Relaxed surfaces of W2Be3Si (Cmcm)

Miller indices refer to the conventional cell with roughly a = 4.4 Å, b = 7.9 Å, c = 7.4 Å. A slab's termination, or an adsorbate's site, needn't be the most stable one. Unless it was free, the lattice is the bulk crystal's, which may come from another functional.

A (001) slab (12 Be, 4 Si and 8 W atoms), relaxed in r2SCAN with the first 8 atoms held:
24
Lattice="4.4936 0 0 2.2468 3.9621 0 0 0 28.0696" pbc="T T F"
W 4.494 2.645 12.438
Be 0 0 12.889
W 2.247 1.317 13.34
Si 4.494 1.368 14.729
Be 3.387 3.325 14.729
Be 5.6 3.325 14.729
W 2.247 1.317 16.118
Be 0 0 16.569
Si 4.494 1.372 7.286
Be 3.393 3.311 7.494
Be 5.594 3.311 7.494
W 2.247 1.32 8.727
Be 4.494 0.033 9.207
W 4.494 2.636 9.691
Be 1.144 0.637 11.035
Be 3.35 0.637 11.035
Si 2.247 2.59 11.032
W 4.494 2.642 17.003
Be 1.15 0.635 18.425
Be 3.344 0.635 18.425
Si 2.247 2.595 18.433
W 4.494 2.615 19.8
Be 4.494 0.014 20.436
W 2.247 1.302 20.557

A (010) slab (36 Be, 12 Si and 24 W atoms), relaxed in r2SCAN:
72
Lattice="7.3592 0 0 0 8.9872 0 0 0 26.6263" pbc="T T F"
Be 3.753 0 7.597
Be 7.285 4.494 7.597
Be 5.486 1.12 8.047
Be 5.551 3.376 8.047
Be 5.553 5.613 8.047
Be 5.488 7.87 8.047
Si 1.754 0 8.484
Si 1.926 4.494 8.484
W 3.221 2.178 8.825
W 0.459 2.316 8.824
W 0.459 6.672 8.825
W 3.221 6.81 8.824
Si 5.519 2.247 9.926
Si 5.519 6.74 9.926
W 4.133 4.492 9.983
W 6.906 8.985 9.983
W 4.114 0.001 10.081
W 6.925 4.494 10.081
Be 1.83 1.103 10.654
Be 1.852 3.391 10.653
Be 1.849 5.596 10.654
Be 1.828 7.885 10.653
Be 0 2.239 11.33
Be 3.68 2.256 11.338
Be -0.001 6.749 11.338
Be 3.68 6.732 11.33
Be 5.529 1.111 11.975
Be 5.508 3.382 11.975
Be 5.51 5.604 11.975
Be 5.53 7.876 11.975
W 3.223 4.492 12.642
W 0.456 8.986 12.642
W 3.23 0.004 12.665
Si 1.843 2.248 12.689
W 0.449 4.498 12.665
Si 1.837 6.741 12.689
Si 5.516 4.493 13.937
Si 5.522 8.986 13.937
W 4.136 2.248 13.984
W 6.91 2.242 13.962
W 4.129 6.736 13.962
W 6.903 6.742 13.984
Be 1.849 1.136 14.652
Be 1.851 3.358 14.651
Be 1.83 5.63 14.652
Be 1.829 7.852 14.651
Be 3.679 0.008 15.296
Be 0 4.502 15.296
Be 3.679 4.485 15.288
Be 0.001 8.978 15.288
Be 5.51 1.144 15.972
Be 5.507 3.349 15.973
Be 5.529 5.638 15.972
Be 5.531 7.843 15.973
W 0.435 2.246 16.545
W 3.245 6.74 16.545
W 3.226 2.249 16.644
W 0.453 6.742 16.644
Si 1.84 0 16.701
Si 1.84 4.494 16.701
W 6.901 0.069 17.801
W 6.9 4.424 17.803
W 4.138 4.562 17.801
W 4.139 8.918 17.803
Si 5.433 2.247 18.143
Si 5.606 6.74 18.143
Be 1.806 1.127 18.579
Be 1.808 3.364 18.58
Be 1.873 5.621 18.579
Be 1.872 7.858 18.58
Be 0.074 2.247 19.029
Be 3.606 6.741 19.029

A (110) slab (18 Be, 6 Si and 12 W atoms), relaxed in r2SCAN:
36
Lattice="4.5548 0 0 0 7.3592 0 0 0 26.4666" pbc="T T F"
Be 0.033 3.683 7.588
Si 1.221 5.527 7.92
Be 3.485 5.478 8.123
Be 4.538 1.814 8.547
W 2.351 3.221 8.719
W 2.327 0.422 8.788
Be 2.325 5.487 9.939
W 0.055 6.913 9.916
W 0.055 4.148 10.05
Si 1.16 1.843 10.548
Be 3.474 1.843 10.581
Be 2.343 0.021 11.269
Be 2.343 3.685 11.271
Be 1.224 5.535 11.96
Si 3.527 5.547 11.953
W 0.087 0.461 12.589
Be 2.329 1.84 12.579
W 0.089 3.245 12.586
W 2.373 4.141 13.877
Be 0.131 5.519 13.888
W 2.371 6.924 13.88
Be 1.236 1.855 14.506
Si 3.488 1.868 14.513
Be 0.117 0.005 15.195
Be 0.116 3.7 15.198
Si 1.3 5.522 15.919
Be 3.54 5.523 15.886
W 2.405 0.469 16.417
Be 0.135 1.808 16.527
W 2.405 3.233 16.551
W 0.132 4.102 17.679
W 0.108 6.901 17.748
Be 2.477 5.494 17.92
Be 3.529 1.798 18.344
Si 1.239 1.847 18.547
Be 2.426 0.004 18.879

A (100) slab (30 Be, 10 Si and 20 W atoms), relaxed in r2SCAN:
60
Lattice="7.3592 0 0 0 7.9242 0 0 0 25.9404" pbc="T T F"
Be 5.519 0.444 7.52
Be 1.84 7.48 7.52
Si 5.519 2.594 8.287
Si 1.84 5.33 8.287
Be 0 3.962 8.534
Be 3.68 3.962 8.534
W 0.438 1.258 8.562
W 3.241 1.258 8.562
W 4.118 6.666 8.562
W 6.921 6.666 8.562
Be 1.84 3.332 9.546
Be 5.519 4.592 9.546
Be 5.519 0.697 9.618
Be 1.84 7.227 9.618
Be 0 0 10.737
Be 3.68 0 10.737
Si 1.84 1.374 10.707
W 4.134 2.652 10.706
W 6.905 2.652 10.706
W 0.454 5.272 10.706
W 3.226 5.272 10.706
Si 5.519 6.55 10.707
Be 1.84 3.314 11.823
Be 5.519 4.61 11.823
Be 5.519 0.633 11.876
Be 1.84 7.291 11.876
W 0.453 1.321 12.97
W 3.227 1.321 12.97
Si 5.519 2.59 12.97
Be 0 3.962 12.97
Be 3.68 3.962 12.97
Si 1.84 5.335 12.97
W 4.132 6.603 12.97
W 6.907 6.603 12.97
Be 5.519 0.633 14.064
Be 1.84 3.314 14.118
Be 5.519 4.61 14.118
Be 1.84 7.291 14.064
Be 0 0 15.204
Be 3.68 0 15.204
Si 1.84 1.374 15.233
W 4.134 2.652 15.235
W 6.905 2.652 15.235
W 0.454 5.272 15.235
W 3.226 5.272 15.235
Si 5.519 6.55 15.233
Be 5.519 0.697 16.323
Be 1.84 7.227 16.323
Be 1.84 3.332 16.394
Be 5.519 4.592 16.394
W 0.438 1.258 17.379
W 3.241 1.258 17.379
Be 0 3.962 17.407
Be 3.68 3.962 17.407
W 4.118 6.666 17.379
W 6.921 6.666 17.379
Si 5.519 2.594 17.654
Si 1.84 5.33 17.654
Be 5.519 0.444 18.42
Be 1.84 7.48 18.42

A (130) slab (30 Be, 10 Si and 20 W atoms), relaxed in r2SCAN:
60
Lattice="7.3592 0 0 0 7.8187 0 0 0 26.1489" pbc="T T F"
Be 1.84 0.455 7.475
Si 5.519 7.234 7.466
Be 1.84 2.544 8.406
Be 5.519 5.22 8.533
W 4.115 1.203 8.629
W 6.924 1.203 8.629
Be 0.066 3.884 8.568
Be 3.614 3.884 8.568
W 0.443 6.503 8.625
W 3.236 6.503 8.625
Si 5.519 3.19 9.535
Si 1.84 0.637 9.619
Be 1.84 4.529 9.573
Be 5.519 7.075 9.693
Be 5.519 1.241 10.808
W 0.445 2.526 10.793
W 3.234 2.526 10.793
W 4.13 5.127 10.798
W 6.908 5.127 10.798
Be 1.84 6.433 10.768
Be 0.004 7.734 10.81
Be 3.675 7.734 10.81
Be 1.84 0.582 11.94
Be 5.519 3.141 11.913
Si 1.84 4.496 11.884
Si 5.519 7.05 11.981
Be 1.84 2.496 13.04
W 4.137 1.197 13.072
W 6.902 1.197 13.072
Be 0 3.803 13.074
Be 3.68 3.803 13.074
Be 5.519 5.111 13.109
W 0.457 6.409 13.077
W 3.222 6.409 13.077
Si 1.84 0.557 14.168
Be 1.84 4.465 14.236
Be 5.519 7.024 14.209
Si 5.519 3.11 14.265
Be 1.84 6.365 15.341
Be 3.684 7.691 15.339
Be 7.355 7.691 15.339
Be 5.519 1.173 15.381
W 0.451 2.479 15.351
W 3.229 2.479 15.351
W 4.125 5.08 15.356
W 6.914 5.08 15.356
Be 1.84 0.531 16.456
Si 5.519 6.97 16.53
Be 5.519 3.077 16.576
Si 1.84 4.416 16.614
W 4.123 1.103 17.523
W 6.916 1.103 17.523
W 0.435 6.403 17.52
W 3.244 6.403 17.52
Be 1.84 2.386 17.615
Be 3.746 3.722 17.581
Be 7.293 3.722 17.581
Be 5.519 5.062 17.743
Si 1.84 0.372 18.683
Be 5.519 7.151 18.674
